Relaxed surfaces of CsN30Y30 (C2/m)

Miller indices refer to the conventional cell with roughly a = 26.5 Å, b = 4.9 Å, c = 14.3 Å, beta = 99.2°. A slab's termination, or an adsorbate's site, needn't be the most stable one. Unless it was free, the lattice is the bulk crystal's, which may come from another functional.

A (110) slab (3 Cs, 90 N and 90 Y atoms), relaxed in r2SCAN+rVV10 with the first 73 atoms held:
183
Lattice="13.5205 0 0 -2.2637 14.226 0 0 0 30.5668" pbc="T T F"
N 9.016 9.517 12.428
Y 10.608 0.952 12.47
N 10.382 6.36 12.586
Y 9.831 11.64 12.639
N 11.762 3.078 12.743
Y 11.281 8.609 12.816
Y 12.622 5.478 12.97
N -1.38 11.009 13.043
Y 0.552 2.447 13.147
N 0.001 7.727 13.2
Y -0.226 13.135 13.316
N 1.367 4.57 13.358
Y 0.946 9.974 13.438
N 2.635 1.255 13.494
Y 2.284 6.82 13.591
Y 3.654 3.614 13.748
N 1.846 12.265 13.669
N 3.152 9.084 13.816
Y 5.011 0.369 13.902
N 4.507 5.865 13.97
N 5.8 2.657 14.113
Y 4.107 11.358 14.057
Y 5.423 8.144 14.204
N 4.917 13.637 14.271
Y 6.777 4.948 14.358
N 6.287 10.414 14.428
Y 8.065 1.761 14.501
N 7.637 7.174 14.58
N 9.017 4.049 14.742
Y 7.237 12.725 14.669
N 10.098 0.902 14.848
Y 8.556 9.424 14.814
Y 9.944 6.275 14.976
N 9.358 11.508 15.021
Y 11.293 3.083 15.13
N 10.865 8.553 15.211
Cs 10.383 14.087 15.283
N 12.164 5.395 15.356
Y 11.736 10.865 15.437
N 0.15 2.44 15.546
Y -0.435 7.673 15.591
N -0.589 13.046 15.719
Y 0.952 4.524 15.753
N 0.492 9.899 15.825
Y 2.272 1.223 15.898
N 1.872 6.774 15.987
N 3.221 3.534 16.139
Y 1.444 12.187 16.066
Y 2.732 9 16.209
N 4.592 0.311 16.296
Y 4.085 5.804 16.363
Y 5.401 2.59 16.51
N 3.709 11.291 16.454
N 5.002 8.083 16.597
Y 4.498 13.579 16.665
N 6.357 4.864 16.751
Y 5.855 10.333 16.818
N 7.663 1.683 16.897
Y 7.224 7.128 16.976
Y 8.563 3.974 17.129
N 6.873 12.693 17.073
N 8.142 9.378 17.209
Y 9.734 0.813 17.251
N 9.508 6.221 17.367
Y 8.957 11.501 17.419
N 10.888 2.939 17.524
Y 10.407 8.469 17.597
Y 11.748 5.339 17.751
N 11.267 10.869 17.824
Y -0.322 2.308 17.928
N -0.874 7.588 17.98
N 0.493 4.431 18.138
Y -1.1 12.996 18.096
Y 0.338 5.806 8.245
Y 1.641 2.605 8.465
N -0.063 11.32 8.508
N 2.287 4.709 8.643
N 1.175 7.726 8.58
Y 0.8 13.257 8.601
Y 1.731 10.069 8.676
N 3.53 1.519 8.797
Y 3.312 7.01 8.909
Cs 11.065 13.994 8.853
N 2.832 12.478 9.004
Y 4.628 3.76 9.064
Y 5.951 0.493 9.22
N 4.128 9.207 9.164
N 5.445 5.971 9.311
Y 4.965 11.48 9.323
N 6.707 2.795 9.447
Y 6.336 8.319 9.495
Y 7.674 5.096 9.644
N 5.795 13.805 9.625
Y 8.97 1.873 9.75
N 7.146 10.552 9.774
N 8.516 7.312 9.91
Y 8.08 12.847 10.032
N 9.873 4.156 10.094
Y 9.443 9.605 10.053
N 11.007 1.024 10.229
Y 10.741 6.446 10.255
Y 12.072 3.123 10.385
N -0.466 5.562 10.387
N 10.129 11.728 10.383
Y -1 11.087 10.509
N 0.971 2.507 10.61
N 11.6 8.637 10.555
Y 0.346 7.89 10.75
N 0.223 13.268 10.911
Y 1.851 4.673 10.984
N 1.379 10.02 11.036
Y 3.082 1.296 11.121
N 2.802 6.871 11.221
N 4.094 3.69 11.343
Y 2.289 12.302 11.283
Y 3.591 9.145 11.428
N 5.461 0.447 11.502
Y 4.985 5.95 11.605
Y 6.289 2.719 11.743
N 4.555 11.428 11.662
N 5.902 8.222 11.815
Y 5.369 13.709 11.903
N 7.245 5.001 11.966
N 8.539 1.818 12.102
Y 6.728 10.469 12.051
Y 8.101 7.288 12.208
N 7.703 12.824 12.304
Y 9.429 4.109 12.36
Y 0.08 9.839 18.207
N 1.806 1.124 18.263
Y 1.407 6.66 18.359
Y 2.78 3.479 18.516
N 0.969 12.13 18.465
N 2.263 8.947 18.601
Y 4.139 0.239 18.664
N 3.606 5.725 18.752
Y 3.219 11.228 18.823
N 4.954 2.52 18.905
Y 4.524 7.997 18.962
Y 5.917 4.803 19.139
N 4.047 13.501 19.065
N 5.415 10.258 19.224
Y 7.22 1.646 19.284
N 6.707 7.077 19.346
Y 6.426 12.652 19.446
N 8.13 3.928 19.531
Y 7.658 9.275 19.583
N 9.286 0.68 19.656
Y 9.163 6.058 19.817
N 11.43 5.311 20.012
N 8.538 11.441 19.957
Y 10.508 2.861 20.058
N 12.9 2.219 20.184
N 9.975 8.386 20.18
Y 10.957 10.825 20.182
Y 12.288 7.502 20.312
N -1.498 12.924 20.338
Y 1.429 1.101 20.535
Y 0.065 4.343 20.514
N -0.364 9.792 20.473
N 0.993 6.636 20.657
N 2.363 3.396 20.792
Y 0.539 12.075 20.817
N 3.713 0.143 20.942
Y 1.834 8.852 20.923
Y 3.173 5.628 21.072
N 2.802 11.153 21.12
Y 4.543 2.468 21.244
N 4.064 7.977 21.256
Y 3.558 13.455 21.347
N 5.38 4.741 21.403
Y 4.881 10.188 21.503
N 6.677 1.47 21.563
Y 6.197 6.938 21.658
Cs 9.701 14.18 21.713
N 5.979 12.429 21.77
Y 7.778 3.879 21.891
N 7.222 9.239 21.923
Y 8.709 0.691 21.965
N 8.333 6.222 21.987
N 9.572 2.628 22.058
Y 7.867 11.343 22.102
Y 9.171 8.142 22.322

A (40-1) slab (4 Cs, 120 N and 120 Y atoms), relaxed in r2SCAN+rVV10 with the first 90 atoms held:
244
Lattice="9.723 0 0 2.4308 29.7403 0 0 0 29.0987" pbc="T T F"
N 2.431 10.313 12.346
Y 4.862 10.252 12.294
N 7.292 10.313 12.346
Y 9.723 10.252 12.294
Y 2.431 7.757 12.478
N 4.862 7.777 12.462
Y 7.292 7.757 12.478
N 9.723 7.777 12.462
N 2.431 5.335 12.693
Y 4.862 5.319 12.69
N 7.292 5.335 12.693
Y 9.723 5.319 12.69
N 4.862 2.909 12.938
N 9.723 2.909 12.938
Y 2.431 2.899 12.953
Y 7.292 2.899 12.953
N 2.431 0.435 13.156
Y 4.862 0.432 13.193
N 7.292 0.435 13.156
Y 9.723 0.432 13.193
Y 4.862 27.674 13.349
Y 9.723 27.674 13.349
N 4.862 25.246 13.446
N 9.723 25.246 13.446
N 2.431 27.657 13.363
N 7.292 27.657 13.363
Y 2.431 25.232 13.482
Y 7.292 25.232 13.482
N 2.431 22.768 13.745
Y 4.862 22.759 13.723
N 7.292 22.768 13.745
Y 9.723 22.759 13.723
Y 2.431 20.34 13.924
Y 7.292 20.34 13.924
N 4.862 20.369 13.907
N 9.723 20.369 13.907
Y 4.862 17.939 14.141
Y 9.723 17.939 14.141
N 2.431 17.909 14.156
N 7.292 17.909 14.156
Y 2.431 15.632 14.326
Y 7.292 15.632 14.326
N 4.862 15.702 14.31
N 9.723 15.702 14.31
Cs 4.862 12.925 14.549
Cs 9.723 12.925 14.549
N 4.862 10.149 14.789
N 9.723 10.149 14.789
Y 2.431 10.218 14.773
Y 7.292 10.218 14.773
N 2.431 7.941 14.943
N 7.292 7.941 14.943
Y 4.862 7.912 14.958
Y 9.723 7.912 14.958
Y 2.431 5.511 15.175
N 4.862 5.481 15.192
Y 7.292 5.511 15.175
N 9.723 5.481 15.192
N 2.431 3.083 15.354
Y 4.862 3.092 15.375
N 7.292 3.083 15.354
Y 9.723 3.092 15.375
Y 2.431 0.618 15.616
Y 7.292 0.618 15.616
N 4.862 0.605 15.653
N 9.723 0.605 15.653
Y 2.431 27.917 15.749
N 4.862 27.934 15.736
Y 7.292 27.917 15.749
N 9.723 27.934 15.736
N 2.431 25.415 15.943
Y 4.862 25.418 15.906
N 7.292 25.415 15.943
Y 9.723 25.418 15.906
Y 2.431 22.952 16.146
Y 7.292 22.952 16.146
N 4.862 22.941 16.161
N 9.723 22.941 16.161
N 2.431 20.516 16.406
Y 4.862 20.532 16.409
N 7.292 20.516 16.406
Y 9.723 20.532 16.409
Y 2.431 18.093 16.621
N 4.862 18.074 16.637
Y 7.292 18.093 16.621
N 9.723 18.074 16.637
N 2.431 15.537 16.752
N 7.292 15.537 16.752
Y 4.862 15.598 16.805
Y 9.723 15.598 16.805
Cs 9.722 0.197 7.421
Y 4.92 26.978 8.475
Y 9.665 26.978 8.475
N 2.431 27.077 8.479
N 7.292 26.952 8.555
Y 2.431 24.744 8.728
Y 7.293 24.694 8.747
N 4.86 24.77 8.75
N 9.724 24.77 8.75
Y 4.856 22.306 8.929
Y 9.729 22.306 8.929
N 2.431 22.315 8.97
N 7.292 22.288 8.976
Y 2.431 19.901 9.114
Y 7.292 19.901 9.113
N 9.726 19.915 9.15
N 4.858 19.915 9.15
Y 4.862 17.456 9.323
Y 9.723 17.456 9.323
N 2.431 17.441 9.373
N 7.292 17.437 9.374
Y 2.431 15.041 9.471
N 4.861 15.043 9.514
Y 7.292 15.041 9.471
N 9.723 15.043 9.514
Y 4.861 12.519 9.569
Y 9.723 12.519 9.569
N 2.43 12.498 9.659
N 7.292 12.497 9.659
Y 2.431 10.015 9.883
N 4.861 9.986 9.939
Y 7.292 10.015 9.883
N 9.723 9.986 9.94
Y 4.862 7.595 10.13
Y 9.723 7.595 10.13
N 2.431 7.597 10.173
N 7.292 7.597 10.173
Y 2.433 5.128 10.33
Y 7.29 5.128 10.33
N 4.861 5.116 10.375
N 9.723 5.117 10.377
N 2.427 2.69 10.601
Y 4.862 2.687 10.57
N 7.296 2.69 10.6
Y 9.723 2.704 10.603
Y 2.431 27.582 10.748
N 4.867 27.553 10.72
N 9.717 27.554 10.719
Y 2.45 0.307 10.832
Y 7.273 0.307 10.832
N 9.723 0.299 10.798
Y 7.292 27.585 10.77
N 4.861 0.304 10.883
N 2.431 24.997 11.068
Y 4.863 24.998 11.11
N 7.292 24.967 11.094
Y 9.722 24.998 11.111
Y 7.292 22.548 11.306
Y 2.431 22.555 11.299
N 4.859 22.562 11.262
N 9.726 22.562 11.261
N 2.431 20.094 11.479
Y 4.861 20.105 11.495
N 7.292 20.09 11.483
Y 9.724 20.105 11.495
N 4.861 17.673 11.641
N 9.723 17.672 11.641
N 4.861 12.695 11.741
N 9.723 12.694 11.741
Y 2.431 17.68 11.677
Y 7.292 17.68 11.677
Y 2.431 12.703 11.867
Y 7.292 12.703 11.867
N 2.431 15.148 11.908
N 7.292 15.147 11.909
Y 4.862 15.182 11.887
Y 9.723 15.183 11.887
N 2.431 10.703 17.19
Y 4.862 10.668 17.212
N 7.292 10.704 17.19
Y 9.723 10.668 17.212
Y 2.431 13.148 17.232
Y 7.292 13.148 17.232
Y 2.431 8.17 17.421
Y 7.292 8.17 17.421
N 4.861 13.156 17.357
N 9.723 13.156 17.357
N 4.861 8.178 17.458
N 9.724 8.178 17.458
Y 4.861 5.745 17.603
Y 9.724 5.746 17.604
N 2.431 5.756 17.619
N 7.292 5.761 17.616
Y 2.431 3.296 17.8
N 4.859 3.289 17.838
Y 7.292 3.303 17.792
N 9.726 3.289 17.836
N 2.43 0.854 18.031
Y 4.863 0.853 17.987
N 7.293 0.883 18.005
Y 9.721 0.853 17.988
N 9.723 25.546 18.216
Y 2.412 25.543 18.267
Y 7.311 25.543 18.267
N 4.861 25.552 18.301
Y 9.723 28.005 18.329
N 2.425 28.038 18.379
Y 4.862 28.009 18.351
N 7.298 28.037 18.38
Y 4.862 23.147 18.496
N 2.435 23.16 18.498
N 7.289 23.16 18.499
Y 9.723 23.163 18.529
N 4.862 20.733 18.722
N 9.723 20.735 18.723
Y 2.429 20.723 18.769
Y 7.294 20.723 18.769
N 2.431 18.254 18.926
N 7.292 18.254 18.926
Y 4.862 18.255 18.969
Y 9.723 18.256 18.969
Y 2.431 15.836 19.216
Y 7.292 15.836 19.216
N 4.862 15.865 19.159
N 9.723 15.865 19.159
N 2.431 13.353 19.44
N 7.293 13.354 19.44
Y 4.862 13.332 19.529
Y 9.723 13.332 19.529
Y 2.431 10.809 19.628
N 4.861 10.807 19.585
Y 7.292 10.809 19.628
N 9.724 10.807 19.585
N 2.431 8.41 19.725
N 7.293 8.414 19.725
Y 4.861 8.394 19.775
Y 9.723 8.395 19.775
N 4.859 5.936 19.949
N 9.726 5.936 19.949
Y 7.292 5.949 19.985
Y 2.431 5.95 19.985
N 2.431 3.535 20.129
N 7.293 3.563 20.122
Y 4.856 3.544 20.17
Y 9.729 3.545 20.17
N 4.86 1.081 20.349
N 9.724 1.081 20.349
Y 2.431 1.106 20.37
Y 7.292 1.157 20.351
N 9.723 28.639 20.544
N 4.862 28.514 20.619
Y 2.372 28.613 20.624
Y 7.351 28.613 20.624
Cs 4.863 25.654 21.678

A (101) slab (4 Cs, 120 N and 120 Y atoms), relaxed in r2SCAN+rVV10 with the first 90 atoms held:
244
Lattice="9.723 0 0 0 32.2104 0 0 0 28.1234" pbc="T T F"
N 2.431 17.086 11.948
N 7.292 17.086 11.948
Y 0 17.099 11.961
Y 4.862 17.099 11.961
N 0 19.498 12.163
Y 2.431 19.521 12.157
N 4.862 19.498 12.163
Y 7.292 19.521 12.157
Y 0 21.981 12.349
Y 4.862 21.981 12.349
N 2.431 21.991 12.364
N 7.292 21.991 12.364
N 0 24.423 12.482
Y 2.431 24.435 12.514
N 4.862 24.423 12.482
Y 7.292 24.435 12.514
Y 0 26.919 12.721
N 2.431 26.913 12.737
Y 4.862 26.919 12.721
N 7.292 26.913 12.737
N 0 29.327 12.939
N 4.862 29.327 12.939
Y 2.431 29.34 12.961
Y 7.292 29.34 12.961
Y 0 31.812 13.204
N 2.431 31.803 13.173
Y 4.862 31.812 13.204
N 7.292 31.803 13.173
N 0 2.104 13.345
N 4.862 2.104 13.345
Y 2.431 2.095 13.352
Y 7.292 2.095 13.352
Y 0 4.504 13.486
N 2.431 4.47 13.466
Y 4.862 4.504 13.486
N 7.292 4.47 13.466
Y 2.431 6.927 13.689
Y 7.292 6.927 13.689
N 0 6.962 13.698
N 4.862 6.962 13.698
N 2.431 9.155 13.84
N 7.292 9.155 13.84
Y 0 9.231 13.856
Y 4.862 9.231 13.856
Cs 2.431 11.934 14.062
Cs 7.292 11.934 14.062
Y 0 14.637 14.267
Y 4.862 14.637 14.267
N 2.431 14.713 14.283
N 7.292 14.713 14.283
N 0 16.906 14.425
Y 2.431 16.941 14.434
N 4.862 16.906 14.425
Y 7.292 16.941 14.434
Y 0 19.364 14.638
Y 4.862 19.364 14.638
N 2.431 19.398 14.657
N 7.292 19.398 14.657
N 0 21.764 14.778
Y 2.431 21.773 14.771
N 4.862 21.764 14.778
Y 7.292 21.773 14.771
Y 0 24.266 14.919
Y 4.862 24.266 14.919
N 2.431 24.276 14.951
N 7.292 24.276 14.951
Y 2.431 26.738 15.163
Y 7.292 26.738 15.163
N 0 26.751 15.184
N 4.862 26.751 15.184
Y 0 29.159 15.402
N 2.431 29.165 15.387
Y 4.862 29.159 15.402
N 7.292 29.165 15.387
Y 2.431 31.643 15.609
Y 7.292 31.643 15.609
N 0 31.655 15.641
N 4.862 31.655 15.641
Y 0 1.887 15.774
N 2.431 1.877 15.759
Y 4.862 1.887 15.774
N 7.292 1.877 15.759
Y 2.431 4.347 15.966
Y 7.292 4.347 15.966
N 0 4.369 15.96
N 4.862 4.369 15.96
Y 0 6.769 16.162
N 2.431 6.782 16.175
Y 4.862 6.769 16.162
N 7.292 6.782 16.175
Cs 0 32.006 7.4
N 0 2.653 8.476
Y 2.491 2.737 8.467
Y 7.232 2.737 8.467
N 4.862 2.777 8.551
N 2.43 4.945 8.728
N 7.293 4.945 8.728
Y 0 4.97 8.699
Y 4.862 5.024 8.719
N 0 7.425 8.93
Y 2.425 7.418 8.891
Y 7.298 7.418 8.891
N 4.862 7.451 8.938
Y 0 9.817 9.01
Y 4.862 9.818 9.009
N 2.428 9.801 9.058
N 7.295 9.801 9.058
Y 2.43 12.333 9.079
Y 7.293 12.333 9.079
N 0 12.335 9.167
N 4.862 12.339 9.167
Y 0 14.839 9.374
Y 4.862 14.838 9.374
N 2.43 14.856 9.429
N 7.293 14.856 9.429
N 0 17.247 9.647
N 4.862 17.246 9.647
Y 2.431 17.252 9.607
Y 7.292 17.252 9.607
Y 0 19.717 9.793
N 2.43 19.733 9.842
Y 4.862 19.717 9.793
N 7.293 19.733 9.842
N 0 22.155 10.019
Y 2.431 22.16 9.979
N 4.862 22.154 10.018
Y 7.292 22.16 9.979
Y 0 24.619 10.154
N 2.43 24.628 10.198
Y 4.862 24.62 10.155
N 7.293 24.628 10.198
N 0 27.079 10.407
Y 2.433 27.08 10.361
N 4.862 27.08 10.405
Y 7.29 27.08 10.361
Y 0 29.518 10.615
N 2.427 29.531 10.619
Y 4.862 29.535 10.584
N 7.296 29.531 10.619
N 2.437 2.195 10.72
N 7.286 2.195 10.72
Y 0 2.159 10.751
Y 4.862 2.158 10.775
N 0 31.921 10.802
Y 2.45 31.914 10.836
Y 7.273 31.914 10.836
N 4.862 31.918 10.886
Y 2.432 4.733 11.092
Y 7.291 4.733 11.092
N 0 4.753 11.053
N 4.862 4.781 11.079
Y 0 7.165 11.239
N 2.428 7.168 11.193
Y 4.862 7.175 11.247
N 7.295 7.168 11.193
N 2.43 12.167 11.255
N 7.293 12.167 11.255
Y 2.43 9.684 11.427
Y 7.293 9.684 11.427
Y 0 12.161 11.377
Y 4.862 12.161 11.377
N 0 9.715 11.455
N 4.862 9.719 11.459
N 0 14.556 11.803
Y 2.431 14.597 11.782
N 4.862 14.556 11.803
Y 7.292 14.597 11.782
N 0 9.312 16.32
Y 2.431 9.271 16.341
N 4.862 9.312 16.321
Y 7.292 9.271 16.341
Y 0 11.707 16.746
Y 4.862 11.706 16.747
N 4.862 14.148 16.664
N 0 14.152 16.669
Y 2.43 14.184 16.696
Y 7.293 14.184 16.696
N 2.43 11.701 16.868
N 7.293 11.701 16.868
Y 0 16.702 16.885
N 2.428 16.7 16.93
Y 4.862 16.693 16.877
N 7.295 16.7 16.93
Y 2.432 19.135 17.031
N 4.862 19.087 17.044
Y 7.291 19.135 17.031
N 0 19.115 17.071
N 4.862 24.161 17.237
Y 4.862 21.71 17.348
N 0 24.157 17.321
Y 2.45 24.164 17.288
Y 7.273 24.164 17.288
Y 0 21.709 17.373
N 2.437 21.673 17.403
N 7.286 21.673 17.403
N 2.427 26.547 17.505
Y 4.862 26.543 17.539
N 7.296 26.547 17.505
Y 0 26.56 17.508
N 0 28.999 17.716
N 4.862 28.998 17.719
Y 2.433 28.998 17.762
Y 7.29 28.998 17.762
N 2.43 31.451 17.925
N 7.293 31.451 17.925
Y 0 31.459 17.97
Y 4.862 31.458 17.968
N 0 1.713 18.104
Y 2.431 1.708 18.145
N 4.862 1.714 18.105
Y 7.292 1.708 18.145
N 2.43 4.135 18.281
N 7.293 4.135 18.281
Y 0 4.151 18.331
Y 4.862 4.151 18.33
N 0 6.621 18.476
Y 2.431 6.616 18.516
N 4.862 6.621 18.477
Y 7.292 6.616 18.516
Y 0 9.029 18.749
N 2.43 9.012 18.695
Y 4.862 9.03 18.749
N 7.293 9.012 18.695
N 0 11.533 18.956
Y 2.43 11.534 19.044
N 4.862 11.529 18.956
Y 7.293 11.534 19.044
Y 0 14.051 19.114
N 2.428 14.067 19.066
Y 4.862 14.05 19.114
N 7.295 14.067 19.066
N 0 16.443 19.193
Y 2.425 16.449 19.233
N 4.862 16.417 19.186
Y 7.298 16.449 19.233
Y 4.862 18.844 19.405
Y 0 18.898 19.424
N 2.43 18.922 19.395
N 7.293 18.922 19.395
N 4.862 21.091 19.573
N 0 21.215 19.647
Y 2.491 21.131 19.656
Y 7.232 21.131 19.656
Cs 0 24.072 20.724

A (010) slab (5 Cs, 150 N and 150 Y atoms), relaxed in r2SCAN+rVV10 with the first 61 atoms held:
305
Lattice="14.405 0 0 4.2494 26.2588 0 0 0 26.103" pbc="T T F"
Cs 0 0 13.052
N 8.864 0.4 13.052
Y 3.394 0.844 13.052
N 12.019 1.441 13.052
Y 6.759 1.689 13.052
N 1.429 2.394 13.052
Y 10.087 2.58 13.052
N 4.706 2.976 13.052
Y 13.554 3.377 13.052
N 8.009 3.863 13.052
Y 2.596 4.298 13.052
N 11.421 4.7 13.052
Y 5.947 5.082 13.052
N 14.819 5.561 13.052
Y 9.315 5.931 13.052
N 3.837 6.43 13.052
Y 12.696 6.739 13.052
N 7.208 7.215 13.052
Y 1.701 7.588 13.052
N 10.601 8.062 13.052
Y 5.12 8.432 13.052
N 13.947 8.866 13.052
Y 8.501 9.295 13.052
N 2.95 9.832 13.052
Y 11.826 10.135 13.052
N 6.423 10.576 13.052
Y 15.132 10.807 13.052
N 9.755 11.444 13.052
Y 4.455 11.734 13.052
N 13.213 12.306 13.052
Y 7.676 12.706 13.052
Y 10.978 13.552 13.052
N 5.441 13.953 13.052
Y 14.2 14.525 13.052
N 8.899 14.815 13.052
Y 3.523 15.452 13.052
N 12.231 15.683 13.052
Y 6.828 16.123 13.052
N 15.704 16.427 13.052
Y 10.153 16.964 13.052
N 4.707 17.393 13.052
Y 13.534 17.827 13.052
N 8.054 18.196 13.052
Y 16.953 18.671 13.052
N 11.446 19.043 13.052
Y 5.958 19.52 13.052
N 14.817 19.829 13.052
Y 9.339 20.328 13.052
N 3.835 20.697 13.052
Y 12.708 21.176 13.052
N 7.234 21.558 13.052
Y 16.058 21.961 13.052
N 10.645 22.396 13.052
Y 5.101 22.882 13.052
N 13.948 23.283 13.052
Y 8.568 23.679 13.052
N 17.226 23.865 13.052
Y 11.896 24.569 13.052
N 6.635 24.818 13.052
Y 15.26 25.415 13.052
N 9.791 25.859 13.052
Cs 0 0 6.698
Y 6.738 1.67 8.24
Y 10.125 2.546 8.216
Y 2.57 4.234 8.223
Y 5.949 5.05 8.243
Y 9.321 5.913 8.242
Y 12.708 6.706 8.233
Y 8.486 9.282 8.241
Y 10.168 16.977 8.241
Y 5.947 19.553 8.233
Y 9.333 20.346 8.242
Y 12.705 21.209 8.243
Y 16.084 22.024 8.223
Y 8.529 23.713 8.216
Y 11.917 24.589 8.24
N 8.868 0.411 8.298
Y 3.314 0.815 8.297
N 12.085 1.396 8.334
N 1.385 2.316 8.333
N 4.696 2.988 8.299
Y 13.573 3.289 8.297
N 8.02 3.861 8.283
N 11.416 4.703 8.293
N 14.827 5.559 8.299
N 3.825 6.419 8.283
N 7.203 7.225 8.287
Y 1.709 7.553 8.264
N 10.585 8.074 8.283
Y 5.107 8.396 8.261
N 13.95 8.874 8.258
N 2.951 9.829 8.31
Y 11.804 10.126 8.262
N 6.41 10.582 8.257
Y 15.105 10.761 8.256
N 9.763 11.452 8.289
Y 4.492 11.705 8.257
N 13.201 12.309 8.311
Y 7.68 12.723 8.27
Y 10.975 13.535 8.27
N 5.454 13.95 8.311
Y 14.162 14.554 8.257
N 8.892 14.806 8.289
Y 3.55 15.497 8.256
N 12.245 15.677 8.257
Y 6.85 16.132 8.262
N 15.704 16.43 8.31
N 4.704 17.385 8.258
Y 13.547 17.863 8.261
N 8.069 18.184 8.283
Y 16.946 18.706 8.264
N 11.452 19.033 8.287
N 14.83 19.84 8.283
N 3.827 20.7 8.299
N 7.238 21.556 8.293
N 10.635 22.397 8.283
Y 5.081 22.969 8.297
N 13.959 23.27 8.299
N 17.269 23.942 8.333
N 6.569 24.863 8.334
Y 15.34 25.444 8.297
N 9.786 25.848 8.298
Cs 2.125 13.129 9.814
Y 8.863 0.429 10.619
N 3.332 0.828 10.617
Y 12.124 1.363 10.633
N 6.77 1.688 10.597
Y 1.366 2.264 10.632
N 10.123 2.55 10.592
Y 4.69 2.98 10.62
N 13.573 3.314 10.616
Y 8.036 3.815 10.611
N 2.57 4.25 10.594
Y 11.412 4.674 10.617
N 5.93 5.072 10.596
Y 14.832 5.515 10.622
N 9.32 5.916 10.596
Y 3.829 6.366 10.619
N 12.696 6.717 10.593
Y 7.213 7.183 10.618
N 1.701 7.572 10.602
Y 10.585 8.031 10.616
N 5.112 8.432 10.598
Y 13.936 8.824 10.624
N 8.506 9.283 10.595
Y 2.965 9.771 10.638
N 11.829 10.136 10.6
Y 6.434 10.544 10.627
N 15.122 10.783 10.609
Y 9.766 11.432 10.627
N 4.466 11.721 10.611
Y 13.168 12.29 10.64
N 7.668 12.712 10.603
N 10.986 13.547 10.603
Y 5.486 13.969 10.64
N 14.188 14.537 10.611
Y 8.889 14.827 10.627
N 3.533 15.475 10.609
Y 12.22 15.714 10.627
N 6.825 16.122 10.6
Y 15.689 16.488 10.638
N 10.148 16.976 10.595
Y 4.718 17.435 10.624
N 13.542 17.827 10.598
Y 8.069 18.227 10.616
N 16.954 18.686 10.602
Y 11.441 19.076 10.618
N 5.959 19.542 10.593
Y 14.826 19.893 10.619
N 9.334 20.343 10.596
Y 3.823 20.743 10.622
N 12.725 21.187 10.596
Y 7.243 21.584 10.617
N 16.084 22.009 10.594
Y 10.619 22.443 10.611
N 5.082 22.945 10.616
Y 13.965 23.278 10.62
N 8.532 23.709 10.592
Y 17.288 23.995 10.632
N 11.884 24.571 10.597
Y 6.53 24.895 10.633
N 15.322 25.43 10.617
Y 9.791 25.83 10.619
Y 8.863 0.429 15.484
N 3.332 0.828 15.486
Y 12.124 1.363 15.47
N 6.77 1.688 15.507
Y 1.366 2.264 15.471
N 10.123 2.55 15.511
Y 4.69 2.98 15.483
N 13.573 3.314 15.487
Y 8.036 3.815 15.492
N 2.57 4.25 15.509
Y 11.412 4.674 15.486
N 5.93 5.072 15.507
Y 14.832 5.515 15.481
N 9.32 5.916 15.507
Y 3.829 6.366 15.484
N 12.696 6.717 15.51
Y 7.213 7.183 15.485
N 1.701 7.572 15.502
Y 10.585 8.031 15.487
N 5.112 8.432 15.505
Y 13.936 8.824 15.479
N 8.506 9.283 15.508
Y 2.965 9.771 15.465
N 11.829 10.136 15.503
Y 6.434 10.544 15.476
N 15.122 10.783 15.494
Y 9.766 11.432 15.476
N 4.466 11.721 15.492
Y 13.168 12.29 15.463
N 7.668 12.712 15.5
N 10.986 13.547 15.5
Y 5.486 13.969 15.463
N 14.188 14.537 15.492
Y 8.889 14.827 15.476
N 3.533 15.475 15.494
Y 12.22 15.714 15.476
N 6.825 16.122 15.503
Y 15.689 16.488 15.465
N 10.148 16.976 15.508
Y 4.718 17.435 15.479
N 13.542 17.827 15.505
Y 8.069 18.227 15.487
N 16.954 18.686 15.502
Y 11.441 19.076 15.485
N 5.959 19.542 15.51
Y 14.826 19.893 15.484
N 9.334 20.343 15.507
Y 3.823 20.743 15.481
N 12.725 21.187 15.507
Y 7.243 21.584 15.486
N 16.084 22.009 15.509
Y 10.619 22.443 15.492
N 5.082 22.945 15.487
Y 13.965 23.278 15.483
N 8.532 23.709 15.511
Y 17.288 23.995 15.471
N 11.884 24.571 15.507
Y 6.53 24.895 15.47
N 15.322 25.43 15.486
Y 9.791 25.83 15.484
Cs 2.125 13.129 16.289
N 8.868 0.411 17.805
Y 3.314 0.815 17.806
N 12.085 1.396 17.769
N 1.385 2.316 17.77
N 4.696 2.988 17.805
Y 13.573 3.289 17.806
N 8.02 3.861 17.82
N 11.416 4.703 17.81
N 14.827 5.559 17.804
N 3.825 6.419 17.82
N 7.203 7.225 17.816
Y 1.709 7.553 17.839
N 10.585 8.074 17.821
Y 5.107 8.396 17.842
N 13.95 8.874 17.845
N 2.951 9.829 17.793
Y 11.804 10.126 17.841
N 6.41 10.582 17.846
Y 15.105 10.761 17.847
N 9.763 11.452 17.814
Y 4.492 11.705 17.846
N 13.201 12.309 17.792
Y 7.68 12.723 17.833
Y 10.975 13.535 17.833
N 5.454 13.95 17.792
Y 14.162 14.554 17.846
N 8.892 14.806 17.814
Y 3.55 15.497 17.847
N 12.245 15.677 17.846
Y 6.85 16.132 17.841
N 15.704 16.43 17.793
N 4.704 17.385 17.845
Y 13.547 17.863 17.842
N 8.069 18.184 17.821
Y 16.946 18.706 17.839
N 11.452 19.033 17.816
N 14.83 19.84 17.82
N 3.827 20.7 17.804
N 7.238 21.556 17.81
N 10.635 22.397 17.82
Y 5.081 22.969 17.806
N 13.959 23.27 17.805
N 17.269 23.942 17.77
N 6.569 24.863 17.769
Y 15.34 25.444 17.806
N 9.786 25.848 17.805
Y 6.738 1.67 17.863
Y 10.125 2.546 17.887
Y 2.57 4.234 17.88
Y 5.949 5.05 17.86
Y 9.321 5.913 17.861
Y 12.708 6.706 17.87
Y 8.486 9.282 17.862
Y 10.168 16.977 17.862
Y 5.947 19.553 17.87
Y 9.333 20.346 17.861
Y 12.705 21.209 17.86
Y 16.084 22.024 17.88
Y 8.529 23.713 17.887
Y 11.917 24.589 17.863
Cs 0 0 19.405
